Relaxed structures: Fm-3m Ag(100) on P63/mmc LaSeF(10-10)

4 cells of Ag(100) on 1 of LaSeF(10-10), with [001] along [1-210]; the film is strained by +3.0% and +0.3% in the plane and −2.2% along its normal. The learned potential PET-MAD placed the film on the substrate, for up to three pairs of terminations. DFT then relaxed up to 6 Å on each side of the interface, with the rest of the substrate held and the rest of the film rigid, and the same atoms of each slab alone.

The interface (24 Ag, 10 F, 10 La and 10 Se atoms), relaxed in r2SCAN+rVV10:
54
Lattice="4.2054 0 0 0 8.193 0 0 0 44.8" pbc="T T F"
F 0 2.047 6.867
La 2.102 2.048 8.078
Se 0.001 4.127 9.234
Se 0 8.161 9.235
F 2.104 2.046 10.437
La 2.102 6.142 10.428
La 0.001 2.049 11.645
F 0.001 6.142 11.67
Se 2.099 4.101 12.869
Se 2.099 8.185 12.868
F 0 2.048 14.083
La 0 6.145 14.083
La 2.103 2.048 15.297
F 2.103 6.145 15.297
Se 0 0 16.511
Se 0 4.096 16.511
F 2.103 2.048 17.725
La 2.103 6.145 17.725
La 0 2.048 18.939
F 0 6.145 18.939
Se 2.102 0.006 20.158
Se 2.102 4.09 20.158
F 4.204 2.046 21.358
La 4.202 6.144 21.361
La 2.101 2.047 22.587
F 2.099 6.145 22.558
Se 4.204 0.043 23.825
Se 4.2 4.05 23.818
La 2.093 6.142 24.905
F 4.196 6.135 26.115
Ag 1.015 0.974 27.982
Ag 3.121 2.987 27.98
Ag 1.071 4.978 28.089
Ag 3.06 7.173 28.105
Ag 3.126 0.987 30.007
Ag 1.007 2.977 30.005
Ag 3.125 5.036 30.008
Ag 1.008 7.112 30.012
Ag 1.017 0.953 31.989
Ag 3.118 3.006 31.989
Ag 1.012 5.052 31.981
Ag 3.123 7.098 31.981
Ag 3.119 0.955 33.982
Ag 1.016 3.003 33.982
Ag 3.119 5.051 33.982
Ag 1.016 7.099 33.982
Ag 1.012 0.954 35.988
Ag 3.115 3.002 35.988
Ag 1.012 5.05 35.988
Ag 3.115 7.098 35.988
Ag 3.115 0.955 37.945
Ag 1.012 3.003 37.945
Ag 3.115 5.051 37.945
Ag 1.012 7.1 37.945

The slab of P63/mmc LaSeF(10-10) alone (10 F, 10 La and 10 Se atoms), relaxed in r2SCAN+rVV10:
30
Lattice="4.2054 0 0 0 8.193 0 0 0 33.6" pbc="T T F"
F 0 2.047 7.155
La 2.102 2.048 8.366
Se 0.001 4.127 9.522
Se 0 8.161 9.523
F 2.104 2.046 10.725
La 2.102 6.142 10.716
La 0.001 2.049 11.934
F 0.001 6.142 11.958
Se 2.099 4.101 13.157
Se 2.099 8.185 13.156
F 0 2.048 14.371
La 0 6.145 14.371
La 2.103 2.048 15.585
F 2.103 6.145 15.585
Se 0 0 16.799
Se 0 4.096 16.799
F 2.103 2.048 18.013
La 2.103 6.145 18.013
La 0 2.048 19.227
F 0 6.145 19.227
Se 2.102 0.004 20.447
Se 2.103 4.093 20.448
F 0 2.048 21.642
La 0 6.145 21.667
La 2.103 2.049 22.866
F 2.102 6.143 22.886
Se 0 0.037 24.102
Se 0 4.06 24.102
La 2.103 6.145 25.237
F 0.001 6.142 26.454

The strained slab of Fm-3m Ag(100) alone (24 Ag atoms), relaxed in r2SCAN+rVV10:
24
Lattice="4.2054 0 0 0 8.193 0 0 0 23.04" pbc="T T F"
Ag 1.016 0.952 6.573
Ag 3.118 3 6.573
Ag 1.016 5.049 6.573
Ag 3.118 7.097 6.573
Ag 3.119 0.952 8.54
Ag 1.016 3 8.54
Ag 3.119 5.048 8.54
Ag 1.016 7.097 8.54
Ag 1.017 0.952 10.519
Ag 3.12 3 10.519
Ag 1.017 5.048 10.519
Ag 3.12 7.096 10.519
Ag 3.121 0.951 12.518
Ag 1.018 3 12.518
Ag 3.121 5.048 12.518
Ag 1.018 7.096 12.518
Ag 1.014 0.95 14.524
Ag 3.116 2.998 14.524
Ag 1.014 5.047 14.524
Ag 3.116 7.095 14.524
Ag 3.116 0.952 16.481
Ag 1.013 3 16.481
Ag 3.116 5.048 16.481
Ag 1.013 7.096 16.481
